Relaxed structures: amorphous Al40Hf38Si22 oxynitride with 23% N

A learned potential made each cell by melting and quenching, and DFT then relaxed it at 0 K.

A cell of the glass, with its volume free (Al16Hf14N14O47Si8), relaxed in r2SCAN+rVV10:
99
Lattice="10.4989 0 0 0 10.4989 0 0 0 10.4989" pbc="T T T"
O 2.754 1.272 0.106
Si 2.871 6.852 0.204
Hf 5.695 7.919 0.281
Al 4.387 0.694 0.588
Hf 7.604 1.065 0.569
Al 7.513 5.058 0.928
O 2.325 5.358 0.881
Hf 0.123 5.706 0.951
O 2.571 8.189 1.033
O 8.687 10.07 1.039
O 0.814 10.409 1.023
N 0.554 3.608 1.139
N 4.219 3.449 1.215
O 4.387 6.547 1.222
Si 9.497 3.025 1.361
O 7.077 6.728 1.399
N 5.83 1.145 1.818
Al 2.115 9.552 1.925
O 8.855 4.508 2.003
O 3.656 10.373 2.036
O 5.932 8.857 2.095
Si 5.375 2.719 2.257
O 6.577 3.815 2.429
O 10.292 6.822 2.439
N 8.982 1.904 2.545
Hf 3.58 5.383 2.657
Al 7.338 7.901 2.689
Hf 9.788 10.417 2.663
Al 5.126 10.216 3.062
O 8.722 8.831 3.237
N 1.057 9.372 3.364
O 2.371 3.79 3.507
O 4.612 2.599 3.737
Al 0.663 7.635 3.737
N 2.02 6.324 3.771
O 1.981 1.277 3.898
Hf 8.242 3.532 3.859
Si 2.979 2.445 4.175
O 4.682 5.879 4.227
Al 1.079 4.767 4.324
O 7.339 7.242 4.313
O 9.974 4.163 4.4
O 6.374 10.038 4.357
O 3.96 10.234 4.608
Al 2.09 10.137 4.706
O 7.061 2.081 4.93
Al 8.581 8.441 5.058
O 6.958 4.627 5.165
N 8.902 10.488 5.176
Si 7.274 0.494 5.334
O 10.229 7.795 5.308
Hf 3.089 6.63 5.59
O 2.243 8.492 5.583
O 3.391 2.661 5.742
Hf 5.454 3.419 5.71
Hf 6.241 6.486 5.79
O 1.688 4.869 5.952
O 4.82 7.888 5.991
Al 4.962 9.666 5.978
N 1.066 0.138 6.291
Si 9.893 0.464 6.521
N 4.34 5.121 6.682
O 7.757 7.94 6.692
N 6.492 0.008 6.827
Hf 0.748 8.516 7.013
O 9.517 1.915 7.125
Hf 2.722 3.862 7.319
O 5.878 2.722 7.409
O 2.073 6.935 7.444
O 3.904 10.045 7.419
Al 2.369 0.512 7.558
O 9.472 9.756 7.631
O 8.736 4.626 7.83
O 6.371 6.092 7.833
O 10.077 7.089 7.987
Al 7.665 9.405 8.009
Al 6.104 1.225 8.234
O 2.737 2.087 8.158
Al 4.74 5.802 8.376
Al 0.931 6.069 8.461
Hf 8.26 6.421 8.475
Hf 9.705 3.15 8.664
N 1.094 4.268 8.728
Al 3.568 9.042 8.915
N 1.834 9.784 8.911
O 7.344 0.372 9.18
O 3.932 4.308 9.208
O 7.18 8.162 9.327
N 4.019 7.243 9.363
O 0.563 1.734 9.594
O 5.339 1.98 9.803
O 1.236 6.83 10.009
Si 1.373 0.422 10.085
O 4.76 9.731 10.096
Si 5.048 3.588 10.214
O 6.273 4.639 10.204
O 8.9 5.766 10.307
N 8.582 2.776 10.433
Hf 2.066 3.261 10.384

A cell of the glass, with its volume free (Al15Hf15N15O48Si9), relaxed in r2SCAN+rVV10:
102
Lattice="10.6236 0 0 0 10.6236 0 0 0 10.6236" pbc="T T T"
O 4.378 0.729 0
O 8.398 1.012 0.012
Al 7.293 7.615 0.024
Hf 8.72 3.006 0.053
O 0.183 2.179 0.168
Hf 1.462 3.804 0.324
O 0.168 8.734 0.313
O 10.177 4.52 0.42
O 2.744 5.67 0.359
Si 9.173 5.781 0.446
Hf 2.093 7.562 0.378
O 5.007 4.36 0.531
O 2.999 2.529 0.828
N 7.696 5.062 0.822
Al 4.513 6.12 1.021
Si 3.601 1.104 1.439
O 9.994 6.585 1.602
O 7.895 8.009 1.637
O 3.722 7.643 1.658
O 2.656 10.449 1.71
N 9.827 10.509 1.92
Al 8.209 0.733 2.071
O 8.478 2.555 2.147
O 1.464 4.538 2.331
O 1.351 7.891 2.296
Hf 10.041 8.609 2.328
O 6.812 10.215 2.272
O 4.666 1.347 2.584
Al 7.045 5.069 2.592
N 5.698 6.414 2.72
Al 6.537 8.421 2.79
Hf 2.964 8.911 3.041
Hf 10.439 5.698 3.338
O 8.68 4.883 3.444
O 4.938 9.133 3.507
Si 2.348 4.137 3.666
O 6.482 3.767 3.756
O 2.253 2.544 3.858
Hf 5.801 0.371 3.952
O 7.704 1.091 3.996
Si 4.567 6.268 4.022
N 3.959 4.6 4.072
O 1.423 9.763 4.153
Hf 8.424 2.925 4.333
O 3.156 7.141 4.336
N 10.162 7.451 4.35
O 7.358 8.429 4.436
O 1.316 5.046 4.627
Si 5.17 3.512 4.724
O 5.034 1.951 5.048
O 10.303 2.64 5.033
Al 1.346 2.078 5.226
Al 8.897 8.361 5.347
O 5.429 6.638 5.383
Si 0.876 9.826 5.651
Hf 1.519 6.758 5.779
O 9.808 10.003 5.788
O 5.711 9.989 5.859
Al 6.209 8.221 5.965
O 1.579 0.582 6.237
O 5.553 4.138 6.208
O 8.363 4.518 6.16
O 8.154 2.097 6.4
O 1.347 8.585 6.534
O 1.715 3.117 6.566
N 7.959 7.926 6.937
Al 9.096 0.675 6.989
N 0.008 5.84 7.059
Hf 10.235 3.455 7.225
N 2.701 5.846 7.241
Hf 4.796 5.787 7.259
Al 5.766 0.271 7.375
O 5.256 7.707 7.514
Hf 7.042 3.329 7.62
Hf 8.623 5.906 7.618
O 7.577 10.54 7.6
Al 2.701 3.694 7.887
N 10.34 1.537 7.976
O 5.664 1.874 8.014
Al 1.482 1.144 8.05
Si 8.049 9.091 8.234
O 6.617 5.351 8.273
Si 1.246 5.795 8.279
O 4.696 10.018 8.417
O 2.979 2.018 8.564
O 4.275 4.209 8.563
N 8.85 3.99 8.676
N 9.589 9.385 8.814
N 1.257 4.217 8.912
Al 5.114 8.322 9.175
N 0.998 7.1 9.278
O 6.925 8.868 9.42
O 1.645 10.594 9.371
Si 10.243 8.011 9.528
Al 3.375 10.311 9.539
Hf 4.692 2.679 9.84
O 6.699 3.195 9.777
N 8.898 6.883 9.774
O 3.474 8.592 9.925
Al 6.341 5.052 10.137
N 5.65 6.839 10.319
Hf 10.285 0.233 10.511

A cell of the glass, with its volume free (Al16Hf15N14O49Si8), relaxed in r2SCAN+rVV10:
102
Lattice="10.6787 0 0 0 10.6787 0 0 0 10.6787" pbc="T T T"
O 1.323 4.16 0.226
O 9.601 2.659 0.339
O 1.829 8.682 0.318
N 5 4.345 0.433
O 6.082 9.515 0.429
Al 3.426 0.934 0.497
Al 9.08 4.282 0.621
O 9.42 8.673 0.769
O 6.545 6.957 0.92
O 1.887 1.563 1.043
Si 6.227 5.437 1.305
O 8.439 0.286 1.432
O 2.606 6.211 1.35
N 7.611 4.592 1.607
O 10.044 5.255 1.742
O 4.551 0.638 1.792
Al 2.295 8.163 2.009
O 4.139 8.069 2.128
Si 9 9.609 2.104
Al 4.426 3.985 2.221
Hf 1.192 5.067 2.413
O 2.767 3.72 2.482
Hf 5.647 9.524 2.493
Al 1.891 2.189 2.756
N 5.289 5.488 2.776
O 7.639 8.928 2.796
Al 8.69 5.377 2.901
O 0.346 2.938 2.968
O 1.155 7.131 3.012
O 5.293 2.868 3.23
N 10.248 9.567 3.199
Si 4.593 6.937 3.276
O 2.298 9.439 3.289
Al 4.581 1.283 3.495
N 2.836 1.334 3.995
N 9.192 6.744 4
O 5.665 7.938 3.982
Al 10.587 7.917 4.006
O 8.754 4.083 4.145
O 3.405 6.572 4.237
N 5.502 10.614 4.235
Al 9.867 2.704 4.269
O 9.177 1.137 4.408
O 0.795 5.104 4.494
Si 2.274 10.511 4.493
Si 9.989 10.455 4.622
Hf 6.104 4.151 4.665
Hf 7.551 7.776 4.799
O 6.96 5.874 5.029
Al 1.887 6.422 4.961
N 0.791 0.027 5.432
O 9.072 9.368 5.457
Hf 9.625 5.309 5.641
O 6.798 2.637 5.654
O 4.426 4.287 5.725
O 0.717 7.56 5.662
O 3.12 9.864 5.838
O 10.381 3.07 5.945
Hf 5.184 10.079 6.184
O 6.819 8.94 6.378
O 2.464 5.989 6.607
O 8.682 7.098 6.596
Si 3.819 5.112 6.956
Al 1.642 10.006 7.002
O 8.19 4.438 7.118
Hf 0.002 1.663 7.324
O 4.893 6.23 7.389
O 5.72 0.887 7.452
Hf 7.112 2.629 7.547
O 10.578 5.619 7.508
Hf 8.626 9.073 7.476
Al 1.233 6.944 7.573
O 2.096 0.998 7.659
O 10.35 10.196 7.767
O 8.846 1.812 8.204
O 3.302 4.128 8.177
N 4.765 8.976 8.176
Hf 8.429 6.016 8.3
N 1.695 8.643 8.28
Al 2.63 2.488 8.464
Si 5.236 7.374 8.488
O 5.874 3.823 8.588
N 0.84 2.885 8.801
N 6.86 7.138 8.923
O 9.469 7.877 9.009
Al 0.415 4.686 9.112
O 1.559 6.073 9.177
N 7.73 10.017 9.159
Hf 5.683 10.562 9.323
Al 3.165 8.736 9.442
O 4.043 7.084 9.704
O 9.436 5.018 9.759
Hf 0.216 9.216 9.816
O 3.869 2.256 9.87
Si 5.416 3.081 9.963
N 6.539 1.81 10.068
O 3.66 10.341 10.057
O 10.633 0.486 10.195
Hf 8.476 1.065 10.273
Hf 3.01 5.37 10.35
Hf 7.578 8.302 10.492
Al 0.609 2.25 10.603

A cell of the glass, with its volume free (Al15Hf15N15O48Si9), relaxed in r2SCAN+rVV10:
102
Lattice="10.5332 0 0 0 10.5332 0 0 0 10.5332" pbc="T T T"
O 6.147 6.344 0.178
O 8.003 10.205 0.271
O 3.237 4.949 0.435
O 6.769 3.105 0.454
O 2.483 7.746 0.589
Hf 4.168 6.642 0.827
N 2.606 10.493 0.906
Hf 8.902 3.26 1.012
Si 1.816 4.376 1.001
O 10.226 1.503 1.078
Al 7.643 5.981 1.241
O 5.419 1.2 1.313
O 5.199 8.761 1.463
Al 1.706 9.004 1.579
N 10.419 9.134 1.566
N 7.82 7.743 1.691
N 2.111 2.882 1.809
Si 6.135 2.624 1.88
O 1.371 5.493 2.113
Si 0.664 2.08 2.293
Hf 4.092 0.016 2.431
O 5.039 3.631 2.419
Si 9.2 8.421 2.478
N 7.535 2.235 2.739
N 10.225 3.433 2.688
N 8.099 5.04 2.703
O 4.89 6.539 2.778
Al 3.48 3.144 2.952
O 2.663 9.068 3.105
Hf 6.296 8.27 3.192
O 0.784 0.911 3.412
N 8.296 9.46 3.582
Al 8.661 3.501 3.742
N 9.809 7.306 3.725
O 3.608 1.596 3.851
Hf 0.959 4.779 3.948
N 5.57 10.113 3.888
Si 8.648 6.063 3.986
Hf 7.474 0.725 4.225
N 3.108 4.343 4.329
Hf 4.666 5.696 4.597
O 7.357 6.917 4.604
Al 1.979 8.644 4.643
O 8.991 2.101 4.782
O 6.191 4.579 4.944
O 1.941 6.906 4.915
Al 9.45 8.791 4.949
O 1.112 2.959 4.996
N 9.33 4.822 5.015
O 5.238 7.77 5.139
O 0.547 9.473 5.2
Hf 0.153 1.154 5.27
Al 4.915 9.532 5.546
Hf 3.031 2.626 5.675
O 6.547 1.724 5.789
O 3.138 9.099 5.893
O 8.959 10.519 5.862
Al 6.327 3.418 6.192
Al 6.832 7.683 6.188
O 0.94 5.196 6.329
Si 2.031 6.386 6.471
O 8.697 8.142 6.504
O 4.328 0.55 6.556
O 4.657 3.292 6.643
Si 9.924 4.615 6.617
O 3.616 6.018 6.604
O 1.757 1.118 6.653
N 6.548 9.524 6.665
Al 2.827 10.341 7.079
Al 5.94 0.785 7.247
Si 8.165 9.932 7.175
N 10.113 3.056 7.34
O 6.228 6.541 7.395
O 7.44 3.777 7.541
O 2.578 3.6 7.704
O 9.292 5.667 7.73
O 1.547 7.283 7.737
O 7.68 0.894 7.903
Al 8.54 2.474 8.027
Al 4.617 6.156 8.045
Hf 9.753 7.666 8.327
Al 4.266 3.175 8.444
O 9.286 9.693 8.363
O 5.58 1.947 8.592
Hf 1.121 2.797 8.715
O 5.155 4.695 8.84
O 2.82 9.808 8.761
Hf 7.312 5.479 8.881
O 3.923 7.234 9.216
N 8.031 7.431 9.254
Al 2.288 8.074 9.311
O 0.936 0.87 9.418
O 3.143 1.944 9.405
O 5.838 9.984 9.46
O 0.545 8.571 9.591
O 8.698 2.154 9.751
Si 2.52 0.518 9.899
Hf 6.717 1.139 10.055
O 0.768 4.016 10.288
Hf 9.989 10.271 10.448
O 8.482 4.994 10.507
Hf 6.794 8.536 10.462

A cell of the glass, with its volume free (Al15Hf14N13O47Si8), relaxed in r2SCAN+rVV10:
97
Lattice="10.4997 0 0 0 10.4997 0 0 0 10.4997" pbc="T T T"
O 7.007 3.776 0.234
Hf 8.094 2.089 0.311
O 2.592 6.396 0.301
Si 3.758 5.185 0.374
Hf 0.866 4.376 0.524
O 6.71 8.265 0.483
O 9.508 3.486 0.591
Al 0.135 8.753 0.62
O 0.561 10.452 0.622
Al 8.48 5.039 0.808
Si 2.817 7.882 1.04
Si 1.777 0.891 1.057
O 1.181 2.409 1.204
O 4.682 2.744 1.209
Si 7.71 9.307 1.24
O 10.039 5.869 1.3
Al 5.889 6.888 1.38
O 9.152 8.602 1.571
N 1.365 8.083 1.928
O 4.273 5.145 1.974
N 7.156 5.479 2.008
O 4.128 7.848 1.994
N 7.33 2.074 2.229
Hf 6.038 3.703 2.219
N 1.553 4.795 2.548
Al 0.582 6.423 2.631
N 2.269 0.571 2.715
N 7.418 9.865 2.772
O 6.255 7.496 3.022
Si 6.747 0.826 3.186
Hf 1.325 2.861 3.227
O 5.073 0.744 3.263
Al 1.571 9.361 3.323
Al 3.263 4.816 3.394
Si 3.597 1.313 3.634
Al 8.746 8.841 3.575
N 3.26 2.972 3.665
Al 7.352 6.128 3.738
O 8.847 7.092 3.883
O 10.397 9.548 3.944
Hf 4.707 7.895 4.189
O 5.864 3.962 4.347
O 0.674 6.506 4.395
N 2.707 8.755 4.645
O 7.192 1.145 4.739
O 8.489 4.724 4.695
N 3.646 6.074 4.713
O 0.427 2.719 4.936
O 3.307 0.903 5.243
Al 9.669 5.985 5.238
O 6.296 6.528 5.209
O 8.341 9.209 5.4
Hf 7.402 3.159 5.531
O 5.656 9.124 5.539
Al 10.012 9.559 5.708
Hf 2.043 6.951 5.895
Al 6.548 0.107 6.087
Hf 4.928 5.173 6.174
O 0.384 0.481 6.309
Si 0.003 2.102 6.371
Hf 2.295 9.88 6.369
O 8.933 2.33 6.506
O 0.643 8.485 6.488
Al 3.95 1.832 6.631
O 8.823 6.707 6.61
O 3.515 3.526 6.721
O 0.627 5.601 6.717
Hf 7.14 7.863 6.705
N 5.765 1.669 6.771
O 6.696 4.275 7.007
O 3.039 8.326 7.317
O 3.176 5.89 7.429
O 0.904 2.691 7.567
O 7.146 9.89 7.561
N 5.7 6.535 7.664
O 3.272 0.547 7.774
Hf 1.905 4.351 7.933
Si 6.058 1.953 8.406
Hf 9.715 6.683 8.495
O 7.994 7.906 8.61
Hf 4.166 7.311 8.707
O 7.582 2.062 8.876
O 5.213 3.331 8.896
Hf 6.507 4.986 8.966
O 5.179 9.037 8.969
O 0.507 5.161 9.214
Al 6.973 9.24 9.228
Al 3.894 10.286 9.354
O 5.202 1.048 9.516
O 8.361 5.554 9.566
O 0.112 8.005 9.577
N 2.853 3.988 10.003
Al 4.064 2.482 10.158
N 5.114 6.013 10.247
O 3.071 8.84 10.237
O 2.946 1 10.419
O 7.807 10.392 10.486

A cell of the glass, with its volume free (Al15Hf15N15O48Si9), relaxed in r2SCAN+rVV10:
102
Lattice="10.7076 0 0 0 10.7076 0 0 0 10.7076" pbc="T T T"
O 9.551 7.556 0.248
O 1.192 6.458 0.402
Hf 5.803 6.094 0.542
Hf 0.062 2.441 0.708
N 4.33 1.683 0.79
O 9.916 4.409 0.819
Si 5.613 2.913 0.879
O 4.697 4.373 0.871
O 7.481 4.91 1.208
O 0.54 0.663 1.344
N 1.602 3.764 1.443
N 2.843 8.789 1.393
O 7.701 0.693 1.57
Al 0.715 5.389 1.693
Al 7.125 9.657 1.74
Si 9.451 7.592 1.933
N 7.867 8.006 2.288
O 10.592 8.722 2.274
Hf 1.706 10.146 2.284
N 6.16 2.803 2.468
O 9.899 6.122 2.476
N 5.366 6.74 2.502
N 5.474 9.798 2.471
Al 8.656 4.738 2.557
Al 4.249 8.392 2.561
Al 7.772 1.936 2.893
Hf 4.948 0.954 2.985
N 9.255 3.013 3.072
Al 2.021 3.823 3.205
O 1.836 5.639 3.23
Si 6.831 7.153 3.382
O 3.073 0.373 3.462
Hf 5.294 4.634 3.479
O 3.661 3.323 3.562
O 9.255 10.44 3.647
O 7.391 5.6 3.679
Si 10.265 9.224 3.862
O 3.34 8.182 4.155
O 1.025 9.793 4.215
N 7.045 1.145 4.407
N 1.162 2.774 4.388
Al 2.774 6.512 4.506
O 9.824 7.847 4.5
Si 10.199 2.939 4.572
O 4.243 5.551 4.849
O 6.522 7.931 4.756
Al 8.52 0.312 5.107
O 4.65 1.63 5.066
Al 2.92 2.423 5.136
O 6.255 3.772 5.164
O 9.783 4.356 5.317
Si 6.158 2.109 5.464
Hf 2.779 9.96 5.465
O 9.488 1.776 5.663
O 2.179 6.328 6.147
Al 9.245 7.832 6.138
N 8.636 9.578 6.188
O 2.519 1.077 6.296
Al 5.765 8.146 6.294
O 3.008 3.562 6.532
O 8.237 6.391 6.518
O 4.534 9.448 6.509
O 1.69 9.123 6.711
Hf 6.793 5.004 6.75
O 5.459 6.534 6.94
O 10.621 7.048 6.935
O 6.54 2.078 7.026
Hf 9.953 5.185 7.101
Hf 3.638 5.394 7.337
Al 1.552 7.572 7.397
O 0.274 3.504 7.642
Si 8.12 9.58 7.738
Hf 9.616 1.953 7.837
O 6.531 9.013 7.784
Hf 1.958 2.336 7.887
O 8.288 4.153 7.934
O 0.476 0.96 7.963
O 5.379 4.256 7.996
Al 5.035 9.952 8.192
O 3.043 7.105 8.32
O 8.357 0.33 8.416
Al 5.665 2.538 8.533
O 8.877 8.415 8.542
O 3.839 2.156 8.997
O 2.71 4.52 8.981
N 5.806 0.667 9.161
O 10.022 5.71 9.22
O 0.91 8.015 9.182
N 3.607 10.058 9.422
O 7.285 6.388 9.872
Si 4.298 0.792 9.99
O 1.479 2.288 9.98
N 9.219 2.334 9.957
Si 0.099 6.897 10.003
Al 8.045 7.961 9.97
Hf 8.436 4.35 10.131
Hf 2.903 8.266 10.116
Hf 7.616 0.958 10.225
N 6.607 2.955 10.203
O 4.614 7.309 10.412
Hf 2.926 3.498 10.627
O 7.435 9.458 10.678
